Relaxed structures from a DFT study of these cases:
- a 2-atom Sb cluster on Si(111), with one H on each top Si atom
- a single Sb adatom on Si(111), with one H on each top Si atom
- a 3-atom Sb cluster on Si(111), with one H on each top Si atom
- a 4-atom Sb cluster on Si(111), with one H on each top Si atom
- a 5-atom Sb cluster on Si(111), with one H on each top Si atom
- a 6-atom Sb cluster on Si(111), with one H on each top Si atom

They can include metastable forms and reference structures, such as a clean host or a free molecule. Learned potentials proposed many of the starting structures, and made any amorphous part.

A slab (H18Sb4Si54), relaxed in r2SCAN+rVV10 with the first 27 atoms held:
76
Lattice="11.531 0 0 -5.7655 9.9861 0 0 0 28.5" pbc="T T F"
H 1.922 1.11 2
H 5.766 1.11 2
H 9.609 1.11 2
H 0 4.438 2
H 3.844 4.438 2
H 7.687 4.438 2
H -1.922 7.767 2
H 1.922 7.767 2
H 5.766 7.767 2
Si 1.922 1.11 3.496
Si 5.766 1.11 3.496
Si 9.609 1.11 3.496
Si 0 4.438 3.496
Si 3.844 4.438 3.496
Si 7.687 4.438 3.496
Si -1.922 7.767 3.496
Si 1.922 7.767 3.496
Si 5.766 7.767 3.496
Si 0 0 4.28
Si 3.844 0 4.28
Si 7.687 0 4.28
Si -1.922 3.329 4.28
Si 1.922 3.329 4.28
Si 5.766 3.329 4.28
Si -3.844 6.657 4.28
Si 0 6.657 4.28
Si 3.844 6.657 4.28
Si 0 0.001 6.63
Si 3.845 0.001 6.628
Si 7.685 0.001 6.628
Si -1.922 3.329 6.63
Si 1.922 3.329 6.631
Si 5.765 3.327 6.628
Si -3.844 6.658 6.63
Si 0 6.657 6.631
Si 3.843 6.658 6.629
Si -0.001 2.22 7.412
Si 3.843 2.22 7.412
Si 7.687 2.22 7.412
Si -1.923 5.548 7.413
Si 1.921 5.548 7.413
Si 5.765 5.545 7.405
Si -3.842 8.879 7.409
Si 0 8.877 7.412
Si 3.84 8.879 7.406
Si -0.001 2.22 9.766
Si 3.842 2.22 9.765
Si 7.687 2.22 9.766
Si -1.923 5.548 9.766
Si 1.921 5.549 9.767
Si 5.765 5.545 9.755
Si -3.842 8.879 9.759
Si 0 8.877 9.766
Si 3.84 8.879 9.756
Si 1.92 1.11 10.522
Si 5.764 1.111 10.522
Si 9.608 1.11 10.521
Si -0.001 4.439 10.524
Si 3.844 4.44 10.522
Si 7.685 4.441 10.522
Si -1.923 7.768 10.522
Si 1.922 7.768 10.522
Si 5.763 7.766 10.49
H 1.921 1.109 12.019
H 5.764 1.11 12.018
H 9.608 1.107 12.018
H -0.001 4.439 12.02
H 3.849 4.442 12.019
H 7.68 4.443 12.019
H -1.924 7.769 12.019
H 1.927 7.771 12.019
H 5.758 7.761 11.982
Sb -4.27 8.614 14.627
Sb 5.757 6.231 14.718
Sb 4.444 8.726 14.675
Sb 5.862 7.919 16.983

A slab (H18Sb4Si54), relaxed in r2SCAN+rVV10 with the first 27 atoms held:
76
Lattice="11.531 0 0 -5.7655 9.9861 0 0 0 28.5" pbc="T T F"
H 1.922 1.11 2
H 5.766 1.11 2
H 9.609 1.11 2
H 0 4.438 2
H 3.844 4.438 2
H 7.687 4.438 2
H -1.922 7.767 2
H 1.922 7.767 2
H 5.766 7.767 2
Si 1.922 1.11 3.496
Si 5.766 1.11 3.496
Si 9.609 1.11 3.496
Si 0 4.438 3.496
Si 3.844 4.438 3.496
Si 7.687 4.438 3.496
Si -1.922 7.767 3.496
Si 1.922 7.767 3.496
Si 5.766 7.767 3.496
Si 0 0 4.28
Si 3.844 0 4.28
Si 7.687 0 4.28
Si -1.922 3.329 4.28
Si 1.922 3.329 4.28
Si 5.766 3.329 4.28
Si -3.844 6.657 4.28
Si 0 6.657 4.28
Si 3.844 6.657 4.28
Si 0 0 6.631
Si 3.843 0 6.631
Si -1.922 3.329 6.63
Si 1.922 3.329 6.631
Si 5.765 3.329 6.63
Si -3.844 6.658 6.63
Si 0.001 6.658 6.628
Si 3.842 6.659 6.628
Si 1.922 9.984 6.628
Si -0.001 2.22 7.413
Si 3.843 2.22 7.413
Si 7.687 2.216 7.406
Si -1.92 5.55 7.407
Si 1.921 5.548 7.412
Si 5.762 5.55 7.406
Si -3.844 8.877 7.413
Si -0.001 8.877 7.412
Si 3.843 8.877 7.412
Si -0.001 2.22 9.767
Si 3.844 2.22 9.767
Si 7.687 2.216 9.755
Si -1.919 5.55 9.757
Si 1.921 5.548 9.766
Si 5.762 5.55 9.756
Si -3.844 8.876 9.767
Si -0.001 8.877 9.765
Si 3.843 8.877 9.766
Si 1.921 1.11 10.523
Si 5.766 1.111 10.522
Si 9.607 1.111 10.522
Si -0.002 4.44 10.522
Si 3.844 4.44 10.522
Si 7.686 4.438 10.489
Si -1.922 7.767 10.522
Si 1.921 7.768 10.522
Si 5.764 7.766 10.522
H 1.92 1.11 12.02
H 5.772 1.112 12.019
H 9.601 1.113 12.019
H -0.005 4.442 12.019
H 3.848 4.443 12.019
H 7.683 4.436 11.98
H -1.92 7.763 12.019
H 1.92 7.768 12.018
H 5.763 7.761 12.019
Sb 6.301 3.659 14.686
Sb 9.121 3.655 14.669
Sb 7.714 6.099 14.652
Sb 7.725 4.495 16.98

A slab (H18Sb4Si54), relaxed in PBEsol with the first 27 atoms held:
76
Lattice="11.531 0 0 -5.7655 9.9861 0 0 0 28.5" pbc="T T F"
H 1.922 1.11 2
H 5.766 1.11 2
H 9.609 1.11 2
H 0 4.438 2
H 3.844 4.438 2
H 7.687 4.438 2
H -1.922 7.767 2
H 1.922 7.767 2
H 5.766 7.767 2
Si 1.922 1.11 3.496
Si 5.766 1.11 3.496
Si 9.609 1.11 3.496
Si 0 4.438 3.496
Si 3.844 4.438 3.496
Si 7.687 4.438 3.496
Si -1.922 7.767 3.496
Si 1.922 7.767 3.496
Si 5.766 7.767 3.496
Si 0 0 4.28
Si 3.844 0 4.28
Si 7.687 0 4.28
Si -1.922 3.329 4.28
Si 1.922 3.329 4.28
Si 5.766 3.329 4.28
Si -3.844 6.657 4.28
Si 0 6.657 4.28
Si 3.844 6.657 4.28
Si 3.843 0.002 6.628
Si 11.53 -0.001 6.625
Si 1.924 3.327 6.627
Si 5.761 3.326 6.628
Si 9.607 3.328 6.621
Si -0.001 6.658 6.624
Si 3.843 6.657 6.625
Si 7.685 6.657 6.623
Si 1.92 9.985 6.625
Si -0.002 2.22 7.4
Si 3.842 2.217 7.426
Si 7.686 2.219 7.404
Si -1.924 5.546 7.396
Si 1.921 5.547 7.406
Si 5.764 5.547 7.406
Si -3.844 8.875 7.406
Si -0.002 8.877 7.409
Si 3.843 8.876 7.408
Si -0.004 2.22 9.745
Si -1.927 5.542 9.738
Si 3.841 2.216 9.783
Si 7.689 2.219 9.751
Si 1.918 5.549 9.753
Si 5.765 5.547 9.754
Si -3.846 8.87 9.754
Si -0.002 8.874 9.757
Si 3.843 8.876 9.757
Si 1.908 1.103 10.513
Si 5.774 1.107 10.518
Si 9.61 1.11 10.511
Si -0.006 4.439 10.501
Si 3.842 4.445 10.513
Si 7.687 4.437 10.508
Si -1.924 7.755 10.503
Si 1.92 7.766 10.513
Si 5.764 7.765 10.514
H 1.86 1.093 12.03
H 5.811 1.106 12.029
H 9.615 1.116 12.019
H -0.011 4.438 12.012
H 3.854 4.446 12.03
H 7.697 4.441 12.015
H -1.921 7.739 12.013
H 1.917 7.764 12.02
H 5.767 7.766 12.022
Sb 3.697 0.055 14.068
Sb 4.121 2.767 14.339
Sb 1.363 2.91 14.313
Sb 1.395 0.444 15.537

A slab (H18Sb4Si54), relaxed in rev-vdW-DF2 with the first 27 atoms held:
76
Lattice="11.531 0 0 -5.7655 9.9861 0 0 0 28.5" pbc="T T F"
H 1.922 1.11 2
H 5.766 1.11 2
H 9.609 1.11 2
H 0 4.438 2
H 3.844 4.438 2
H 7.687 4.438 2
H -1.922 7.767 2
H 1.922 7.767 2
H 5.766 7.767 2
Si 1.922 1.11 3.496
Si 5.766 1.11 3.496
Si 9.609 1.11 3.496
Si 0 4.438 3.496
Si 3.844 4.438 3.496
Si 7.687 4.438 3.496
Si -1.922 7.767 3.496
Si 1.922 7.767 3.496
Si 5.766 7.767 3.496
Si 0 0 4.28
Si 3.844 0 4.28
Si 7.687 0 4.28
Si -1.922 3.329 4.28
Si 1.922 3.329 4.28
Si 5.766 3.329 4.28
Si -3.844 6.657 4.28
Si 0 6.657 4.28
Si 3.844 6.657 4.28
Si 0 0 6.637
Si 3.844 0.001 6.638
Si 7.688 -0.001 6.638
Si 1.923 3.329 6.638
Si 5.766 3.329 6.638
Si 9.607 3.325 6.633
Si 0.001 6.658 6.636
Si 3.844 6.658 6.637
Si 7.684 6.657 6.633
Si -0.002 2.22 7.428
Si 3.846 2.22 7.433
Si 7.687 2.218 7.433
Si -1.925 5.545 7.413
Si 1.923 5.548 7.43
Si 5.765 5.548 7.433
Si -3.844 8.874 7.428
Si 0.001 8.877 7.431
Si 3.845 8.877 7.434
Si -0.002 2.222 9.786
Si 3.846 2.22 9.793
Si 7.688 2.217 9.793
Si -1.929 5.542 9.763
Si 1.922 5.55 9.789
Si 5.764 5.549 9.793
Si -3.843 8.873 9.786
Si 0.001 8.875 9.79
Si 3.846 8.878 9.795
Si 1.92 1.108 10.54
Si -0.008 4.446 10.539
Si -1.921 7.754 10.538
Si 5.766 1.107 10.562
Si 9.611 1.111 10.564
Si 3.842 4.44 10.562
Si 7.688 4.438 10.555
Si 1.923 7.768 10.561
Si 5.768 7.768 10.564
H 1.912 1.105 12.047
H -0.03 4.468 12.045
H -1.915 7.721 12.044
H 5.772 1.108 12.07
H 9.616 1.112 12.072
H 3.844 4.443 12.07
H 7.702 4.446 12.062
H 1.92 7.767 12.068
H 5.772 7.773 12.072
Sb -2.516 9.675 14.404
Sb 1.171 2.842 14.459
Sb 3.866 2.347 14.963
Sb 0.688 0.247 15.345

A slab (H18Sb4Si54), relaxed in PBEsol with the first 27 atoms held:
76
Lattice="11.531 0 0 -5.7655 9.9861 0 0 0 28.5" pbc="T T F"
H 1.922 1.11 2
H 5.766 1.11 2
H 9.609 1.11 2
H 0 4.438 2
H 3.844 4.438 2
H 7.687 4.438 2
H -1.922 7.767 2
H 1.922 7.767 2
H 5.766 7.767 2
Si 1.922 1.11 3.496
Si 5.766 1.11 3.496
Si 9.609 1.11 3.496
Si 0 4.438 3.496
Si 3.844 4.438 3.496
Si 7.687 4.438 3.496
Si -1.922 7.767 3.496
Si 1.922 7.767 3.496
Si 5.766 7.767 3.496
Si 0 0 4.28
Si 3.844 0 4.28
Si 7.687 0 4.28
Si -1.922 3.329 4.28
Si 1.922 3.329 4.28
Si 5.766 3.329 4.28
Si -3.844 6.657 4.28
Si 0 6.657 4.28
Si 3.844 6.657 4.28
Si 0 0 6.625
Si 3.845 0.001 6.624
Si 7.686 0.001 6.624
Si -1.922 3.329 6.626
Si 1.922 3.329 6.626
Si 5.765 3.327 6.624
Si -3.844 6.657 6.625
Si 0 6.657 6.626
Si 3.843 6.657 6.625
Si 0 2.219 7.41
Si 3.843 2.219 7.409
Si 7.687 2.219 7.409
Si -1.922 5.548 7.41
Si 1.922 5.548 7.41
Si 5.765 5.545 7.404
Si -3.842 8.878 7.406
Si 0 8.876 7.409
Si 3.841 8.878 7.404
Si 5.765 5.547 9.748
Si 3.843 8.877 9.75
Si 0 2.219 9.758
Si 3.842 2.22 9.758
Si 7.688 2.22 9.758
Si -1.923 5.548 9.759
Si 1.922 5.548 9.759
Si -3.844 8.877 9.752
Si 0 8.876 9.758
Si 1.921 1.108 10.516
Si 5.765 1.11 10.514
Si 9.609 1.108 10.515
Si -0.001 4.438 10.516
Si 3.845 4.44 10.515
Si 7.685 4.44 10.515
Si -1.924 7.767 10.515
Si 1.923 7.768 10.515
Si 5.764 7.766 10.497
H 1.92 1.1 12.024
H 5.765 1.11 12.021
H 9.611 1.098 12.023
H -0.001 4.438 12.023
H 3.853 4.446 12.023
H 7.677 4.446 12.023
H -1.932 7.771 12.024
H 1.932 7.772 12.024
H 5.761 7.762 12.005
Sb -4.265 8.623 14.611
Sb 5.764 6.241 14.703
Sb 4.451 8.734 14.659
Sb 5.869 7.928 16.966

A slab (H18Sb4Si54), relaxed in rev-vdW-DF2 with the first 27 atoms held:
76
Lattice="11.531 0 0 -5.7655 9.9861 0 0 0 28.5" pbc="T T F"
H 1.922 1.11 2
H 5.766 1.11 2
H 9.609 1.11 2
H 0 4.438 2
H 3.844 4.438 2
H 7.687 4.438 2
H -1.922 7.767 2
H 1.922 7.767 2
H 5.766 7.767 2
Si 1.922 1.11 3.496
Si 5.766 1.11 3.496
Si 9.609 1.11 3.496
Si 0 4.438 3.496
Si 3.844 4.438 3.496
Si 7.687 4.438 3.496
Si -1.922 7.767 3.496
Si 1.922 7.767 3.496
Si 5.766 7.767 3.496
Si 0 0 4.28
Si 3.844 0 4.28
Si 7.687 0 4.28
Si -1.922 3.329 4.28
Si 1.922 3.329 4.28
Si 5.766 3.329 4.28
Si -3.844 6.657 4.28
Si 0 6.657 4.28
Si 3.844 6.657 4.28
Si 0 0 6.637
Si 3.845 0.001 6.635
Si 7.685 0.001 6.635
Si -1.922 3.329 6.638
Si 1.922 3.329 6.638
Si 5.766 3.326 6.635
Si -3.843 6.657 6.637
Si 0 6.657 6.638
Si 3.843 6.657 6.636
Si 0 2.219 7.431
Si 3.844 2.219 7.431
Si 7.687 2.219 7.431
Si -1.922 5.548 7.432
Si 1.922 5.548 7.432
Si 5.766 5.544 7.424
Si -3.84 8.878 7.426
Si 0 8.877 7.431
Si 3.84 8.879 7.424
Si 0 2.219 9.791
Si 3.844 2.219 9.79
Si 7.688 2.22 9.79
Si -1.922 5.548 9.792
Si 1.922 5.548 9.792
Si 5.766 5.543 9.778
Si -3.84 8.878 9.782
Si 0.001 8.876 9.79
Si 3.84 8.879 9.78
Si 5.765 7.766 10.522
Si 1.922 1.109 10.557
Si 5.766 1.109 10.558
Si 9.609 1.109 10.556
Si 0 4.438 10.56
Si 3.845 4.439 10.557
Si 7.686 4.439 10.558
Si -1.922 7.767 10.557
Si 1.923 7.768 10.558
H 5.761 7.761 12.024
H 1.923 1.107 12.065
H 5.765 1.109 12.065
H 9.608 1.106 12.064
H 0 4.438 12.067
H 3.851 4.441 12.065
H 7.681 4.441 12.065
H -1.923 7.769 12.065
H 1.927 7.771 12.065
Sb 5.756 6.205 14.739
Sb -4.263 8.614 14.656
Sb 4.426 8.72 14.7
Sb 5.854 7.903 17.027

A slab (H18Sb5Si54, net moment 1 μB), relaxed in r2SCAN+rVV10 with the first 27 atoms held:
77
Lattice="11.531 0 0 -5.7655 9.9861 0 0 0 28.5" pbc="T T F"
H 1.922 1.11 2
H 5.766 1.11 2
H 9.609 1.11 2
H 0 4.438 2
H 3.844 4.438 2
H 7.687 4.438 2
H -1.922 7.767 2
H 1.922 7.767 2
H 5.766 7.767 2
Si 1.922 1.11 3.496
Si 5.766 1.11 3.496
Si 9.609 1.11 3.496
Si 0 4.438 3.496
Si 3.844 4.438 3.496
Si 7.687 4.438 3.496
Si -1.922 7.767 3.496
Si 1.922 7.767 3.496
Si 5.766 7.767 3.496
Si 0 0 4.28
Si 3.844 0 4.28
Si 7.687 0 4.28
Si -1.922 3.329 4.28
Si 1.922 3.329 4.28
Si 5.766 3.329 4.28
Si -3.844 6.657 4.28
Si 0 6.657 4.28
Si 3.844 6.657 4.28
Si 0.001 0.001 6.629
Si 3.843 0.001 6.63
Si 7.684 0.003 6.625
Si -1.922 3.33 6.632
Si 1.922 3.328 6.63
Si 5.767 3.329 6.631
Si -3.843 6.657 6.631
Si 0 6.657 6.629
Si 3.845 6.653 6.625
Si 0 2.22 7.417
Si 3.844 2.22 7.416
Si 7.688 2.219 7.417
Si -1.921 5.549 7.421
Si 1.923 5.548 7.411
Si 5.766 5.548 7.416
Si -3.844 8.877 7.417
Si 0 8.877 7.41
Si 3.84 8.874 7.393
Si 3.836 8.872 9.735
Si 0 2.217 9.771
Si 3.842 2.219 9.769
Si 7.688 2.221 9.77
Si -1.921 5.549 9.776
Si 1.923 5.548 9.762
Si 5.768 5.548 9.769
Si -3.846 8.878 9.771
Si 0.001 8.878 9.761
Si 1.921 1.11 10.534
Si 5.766 1.109 10.524
Si 9.608 1.095 10.508
Si 0.005 4.439 10.527
Si 3.844 4.439 10.525
Si 7.687 4.439 10.531
Si -1.919 7.772 10.526
Si 1.922 7.768 10.519
Si 5.752 7.773 10.508
H 9.617 1.045 12.003
H 1.922 1.11 12.03
H 5.762 1.103 12.024
H 0.027 4.447 12.024
H 3.839 4.439 12.025
H 7.681 4.438 12.023
H -1.901 7.79 12.023
H 1.933 7.775 12.016
H 5.714 7.803 12.003
Sb 9.556 2.905 14.441
Sb 7.245 6.787 14.455
Sb 6.965 2.353 14.722
Sb -1.834 5.626 14.681
Sb 5.548 4.747 14.773

A slab (H18Sb5Si54, net moment 1 μB), relaxed in r2SCAN+rVV10 with the first 27 atoms held:
77
Lattice="11.531 0 0 -5.7655 9.9861 0 0 0 28.5" pbc="T T F"
H 1.922 1.11 2
H 5.766 1.11 2
H 9.609 1.11 2
H 0 4.438 2
H 3.844 4.438 2
H 7.687 4.438 2
H -1.922 7.767 2
H 1.922 7.767 2
H 5.766 7.767 2
Si 1.922 1.11 3.496
Si 5.766 1.11 3.496
Si 9.609 1.11 3.496
Si 0 4.438 3.496
Si 3.844 4.438 3.496
Si 7.687 4.438 3.496
Si -1.922 7.767 3.496
Si 1.922 7.767 3.496
Si 5.766 7.767 3.496
Si 0 0 4.28
Si 3.844 0 4.28
Si 7.687 0 4.28
Si -1.922 3.329 4.28
Si 1.922 3.329 4.28
Si 5.766 3.329 4.28
Si -3.844 6.657 4.28
Si 0 6.657 4.28
Si 3.844 6.657 4.28
Si 0.002 -0.001 6.627
Si 3.844 -0.001 6.628
Si 7.685 0.002 6.624
Si -1.921 3.329 6.629
Si 1.924 3.327 6.628
Si 5.767 3.331 6.63
Si -3.843 6.655 6.631
Si -0.001 6.657 6.628
Si 3.846 6.655 6.625
Si 0.002 2.218 7.412
Si 3.846 2.217 7.413
Si 7.688 2.218 7.412
Si -1.92 5.547 7.419
Si 1.923 5.548 7.406
Si 5.766 5.548 7.423
Si -3.841 8.875 7.415
Si 0.001 8.877 7.412
Si 3.841 8.875 7.396
Si 3.838 8.876 9.738
Si 0.004 2.215 9.762
Si 3.846 2.216 9.763
Si 7.69 2.22 9.762
Si -1.92 5.543 9.772
Si 1.924 5.548 9.754
Si 5.768 5.548 9.778
Si -3.841 8.876 9.767
Si 0.005 8.877 9.763
Si 1.925 1.108 10.528
Si 5.77 1.11 10.526
Si 9.611 1.101 10.508
Si 0.009 4.435 10.517
Si 3.84 4.434 10.519
Si 7.69 4.434 10.53
Si -1.916 7.766 10.522
Si 1.926 7.765 10.519
Si 5.757 7.778 10.511
H 1.925 1.109 12.024
H 5.772 1.11 12.024
H 9.617 1.073 12.004
H 0.036 4.434 12.014
H 3.816 4.425 12.015
H 7.701 4.413 12.022
H -1.9 7.774 12.021
H 1.938 7.766 12.015
H 5.728 7.826 12.004
Sb 5.462 5.459 14.547
Sb -3.87 6.96 14.464
Sb 9.043 2.73 14.605
Sb -1.656 5.274 14.584
Sb 6.349 2.901 14.941

A slab (H18Sb5Si54, net moment 1 μB), relaxed in r2SCAN+rVV10 with the first 27 atoms held:
77
Lattice="11.531 0 0 -5.7655 9.9861 0 0 0 28.5" pbc="T T F"
H 1.922 1.11 2
H 5.766 1.11 2
H 9.609 1.11 2
H 0 4.438 2
H 3.844 4.438 2
H 7.687 4.438 2
H -1.922 7.767 2
H 1.922 7.767 2
H 5.766 7.767 2
Si 1.922 1.11 3.496
Si 5.766 1.11 3.496
Si 9.609 1.11 3.496
Si 0 4.438 3.496
Si 3.844 4.438 3.496
Si 7.687 4.438 3.496
Si -1.922 7.767 3.496
Si 1.922 7.767 3.496
Si 5.766 7.767 3.496
Si 0 0 4.28
Si 3.844 0 4.28
Si 7.687 0 4.28
Si -1.922 3.329 4.28
Si 1.922 3.329 4.28
Si 5.766 3.329 4.28
Si -3.844 6.657 4.28
Si 0 6.657 4.28
Si 3.844 6.657 4.28
Si 0 0 6.624
Si 3.844 0 6.631
Si 7.687 0.002 6.628
Si 1.922 3.331 6.631
Si 5.766 3.329 6.63
Si 9.608 3.328 6.628
Si -3.844 6.657 6.631
Si 0 6.657 6.631
Si 3.842 6.656 6.631
Si -0.001 2.218 7.403
Si 3.844 2.22 7.412
Si 7.686 2.22 7.414
Si -1.922 5.546 7.411
Si 1.92 5.549 7.422
Si 5.765 5.548 7.412
Si -3.847 8.879 7.408
Si 0.002 8.878 7.41
Si 3.844 8.878 7.403
Si -0.002 2.217 9.752
Si 3.844 2.221 9.765
Si 7.686 2.22 9.768
Si -1.923 5.545 9.762
Si 1.919 5.549 9.78
Si 5.764 5.547 9.765
Si -3.848 8.879 9.76
Si 0.002 8.879 9.761
Si 3.844 8.879 9.752
Si 1.919 1.114 10.515
Si 5.764 1.109 10.524
Si 9.611 1.109 10.516
Si -0.005 4.43 10.521
Si 3.843 4.439 10.528
Si 7.686 4.44 10.525
Si -1.924 7.768 10.497
Si 1.926 7.776 10.521
Si 5.761 7.767 10.515
H 1.912 1.126 12.012
H 5.763 1.105 12.022
H 9.618 1.105 12.013
H -0.017 4.394 12.018
H 3.85 4.435 12.024
H 7.689 4.443 12.023
H -1.931 7.774 11.989
H 1.951 7.804 12.017
H 5.747 7.766 12.012
Sb -0.119 6.727 14.219
Sb -3.662 8.767 14.368
Sb -2.789 6.101 14.953
Sb -0.919 9.349 14.954
Sb -2.659 8.189 16.926

A slab (H18Sb5Si54, net moment 1 μB), relaxed in r2SCAN+rVV10 with the first 27 atoms held:
77
Lattice="11.531 0 0 -5.7655 9.9861 0 0 0 28.5" pbc="T T F"
H 1.922 1.11 2
H 5.766 1.11 2
H 9.609 1.11 2
H 0 4.438 2
H 3.844 4.438 2
H 7.687 4.438 2
H -1.922 7.767 2
H 1.922 7.767 2
H 5.766 7.767 2
Si 1.922 1.11 3.496
Si 5.766 1.11 3.496
Si 9.609 1.11 3.496
Si 0 4.438 3.496
Si 3.844 4.438 3.496
Si 7.687 4.438 3.496
Si -1.922 7.767 3.496
Si 1.922 7.767 3.496
Si 5.766 7.767 3.496
Si 0 0 4.28
Si 3.844 0 4.28
Si 7.687 0 4.28
Si -1.922 3.329 4.28
Si 1.922 3.329 4.28
Si 5.766 3.329 4.28
Si -3.844 6.657 4.28
Si 0 6.657 4.28
Si 3.844 6.657 4.28
Si 0.001 0.002 6.628
Si 3.844 0.002 6.628
Si 7.687 0 6.627
Si -1.92 3.327 6.629
Si 1.92 3.329 6.632
Si 5.764 3.329 6.626
Si -3.841 6.658 6.624
Si 0.002 6.657 6.629
Si 3.843 6.656 6.627
Si 0.001 2.218 7.424
Si 3.843 2.22 7.416
Si 7.686 2.22 7.408
Si -1.921 5.548 7.41
Si 1.922 5.548 7.42
Si 5.769 5.55 7.403
Si -3.843 8.875 7.409
Si -0.001 8.877 7.412
Si 3.844 8.876 7.407
Si 5.774 5.553 9.748
Si -0.004 2.215 9.781
Si 3.845 2.221 9.768
Si 7.682 2.221 9.756
Si -1.921 5.547 9.759
Si 1.922 5.548 9.775
Si -3.842 8.871 9.758
Si -0.002 8.879 9.761
Si 3.844 8.876 9.755
Si 1.925 1.101 10.52
Si 5.766 1.11 10.526
Si 9.596 1.105 10.519
Si -0.003 4.438 10.528
Si 3.859 4.446 10.512
Si 7.689 4.438 10.519
Si -1.92 7.764 10.523
Si 1.922 7.773 10.519
Si 5.765 7.768 10.52
H 1.94 1.068 12.019
H 5.772 1.11 12.022
H 9.57 1.094 12.014
H 7.685 4.439 12.016
H -0.024 4.452 12.024
H 3.899 4.459 12.006
H -1.919 7.763 12.02
H 1.927 7.794 12.015
H 5.764 7.761 12.016
Sb -0.03 1.916 14.413
Sb 2.671 2.767 14.453
Sb 1.851 5.511 14.474
Sb -0.433 4.371 15.782
Sb 2.191 4.173 16.917

A slab (H18Sb5Si54, net moment 1 μB), relaxed in r2SCAN+rVV10 with the first 27 atoms held:
77
Lattice="11.531 0 0 -5.7655 9.9861 0 0 0 28.5" pbc="T T F"
H 1.922 1.11 2
H 5.766 1.11 2
H 9.609 1.11 2
H 0 4.438 2
H 3.844 4.438 2
H 7.687 4.438 2
H -1.922 7.767 2
H 1.922 7.767 2
H 5.766 7.767 2
Si 1.922 1.11 3.496
Si 5.766 1.11 3.496
Si 9.609 1.11 3.496
Si 0 4.438 3.496
Si 3.844 4.438 3.496
Si 7.687 4.438 3.496
Si -1.922 7.767 3.496
Si 1.922 7.767 3.496
Si 5.766 7.767 3.496
Si 0 0 4.28
Si 3.844 0 4.28
Si 7.687 0 4.28
Si -1.922 3.329 4.28
Si 1.922 3.329 4.28
Si 5.766 3.329 4.28
Si -3.844 6.657 4.28
Si 0 6.657 4.28
Si 3.844 6.657 4.28
Si 7.688 0.005 6.629
Si 1.922 3.328 6.626
Si 5.768 3.328 6.631
Si 9.607 3.327 6.631
Si -3.841 6.656 6.628
Si 0.001 6.651 6.621
Si 3.846 6.659 6.625
Si -5.764 9.985 6.628
Si -1.923 9.985 6.627
Si 0.001 2.218 7.412
Si 3.843 2.219 7.409
Si 7.688 2.222 7.434
Si -1.919 5.545 7.415
Si 1.925 5.548 7.405
Si 5.767 5.548 7.408
Si -3.843 8.874 7.415
Si 0.002 8.869 7.391
Si 3.843 8.878 7.409
Si 0 8.857 9.73
Si 0.003 2.218 9.762
Si 3.841 2.219 9.758
Si 7.686 2.221 9.798
Si -1.926 5.538 9.767
Si 1.925 5.548 9.753
Si 5.776 5.545 9.756
Si -3.842 8.872 9.768
Si 3.844 8.876 9.757
Si 1.924 1.107 10.524
Si 5.754 1.081 10.491
Si 9.617 1.105 10.53
Si 0.007 4.436 10.52
Si 3.85 4.441 10.512
Si -1.916 7.761 10.518
Si 1.922 7.766 10.514
Si 5.763 7.765 10.521
Si 7.685 4.445 10.568
H 5.712 1.013 11.982
H 1.927 1.112 12.021
H 9.641 1.093 12.027
H 0.042 4.434 12.014
H 3.849 4.455 12.01
H -1.891 7.779 12.015
H 1.909 7.772 12.01
H 5.749 7.774 12.017
Sb 7.704 4.917 13.126
H -2.135 4.625 13.188
Sb 7.236 2.215 14.184
Sb 4.463 2.577 14.617
Sb 5.466 0.374 16.068
Sb 6.279 2.998 16.741

A slab (H18Sb5Si54, net moment 0.9 μB), relaxed in PBEsol with the first 27 atoms held:
77
Lattice="11.531 0 0 -5.7655 9.9861 0 0 0 28.5" pbc="T T F"
H 1.922 1.11 2
H 5.766 1.11 2
H 9.609 1.11 2
H 0 4.438 2
H 3.844 4.438 2
H 7.687 4.438 2
H -1.922 7.767 2
H 1.922 7.767 2
H 5.766 7.767 2
Si 1.922 1.11 3.496
Si 5.766 1.11 3.496
Si 9.609 1.11 3.496
Si 0 4.438 3.496
Si 3.844 4.438 3.496
Si 7.687 4.438 3.496
Si -1.922 7.767 3.496
Si 1.922 7.767 3.496
Si 5.766 7.767 3.496
Si 0 0 4.28
Si 3.844 0 4.28
Si 7.687 0 4.28
Si -1.922 3.329 4.28
Si 1.922 3.329 4.28
Si 5.766 3.329 4.28
Si -3.844 6.657 4.28
Si 0 6.657 4.28
Si 3.844 6.657 4.28
Si 0.002 0.001 6.625
Si 3.844 0.002 6.626
Si 7.685 0.003 6.622
Si -1.921 3.33 6.626
Si 1.924 3.328 6.626
Si 5.768 3.33 6.626
Si -3.842 6.657 6.626
Si -0.001 6.657 6.626
Si 3.845 6.654 6.622
Si 0.001 2.221 7.411
Si 3.847 2.221 7.413
Si 7.689 2.22 7.414
Si -1.921 5.548 7.418
Si 1.923 5.548 7.409
Si 5.767 5.548 7.413
Si -3.842 8.876 7.411
Si 0.001 8.877 7.408
Si 3.841 8.875 7.392
Si 3.839 8.873 9.731
Si 0.002 2.22 9.76
Si 3.847 2.221 9.763
Si 7.69 2.225 9.763
Si -1.927 5.545 9.769
Si 1.924 5.547 9.757
Si 5.772 5.547 9.761
Si -3.841 8.877 9.759
Si 0.001 8.878 9.755
Si 1.924 1.111 10.517
Si 5.771 1.109 10.517
Si 9.611 1.099 10.499
Si 0.002 4.441 10.519
Si 3.847 4.442 10.518
Si 7.686 4.438 10.541
Si -1.918 7.767 10.518
Si 1.924 7.768 10.508
Si 5.758 7.772 10.499
H 1.922 1.109 12.024
H 5.779 1.113 12.031
H 9.626 1.075 12.009
H 0.007 4.447 12.029
H 3.856 4.445 12.033
H 7.674 4.435 12.049
H -1.909 7.769 12.028
H 1.933 7.774 12.014
H 5.745 7.795 12.009
Sb 9.396 2.833 14.282
Sb 7.088 6.713 14.308
Sb 6.79 2.299 14.534
Sb -2.017 5.533 14.525
Sb 5.395 4.659 14.572
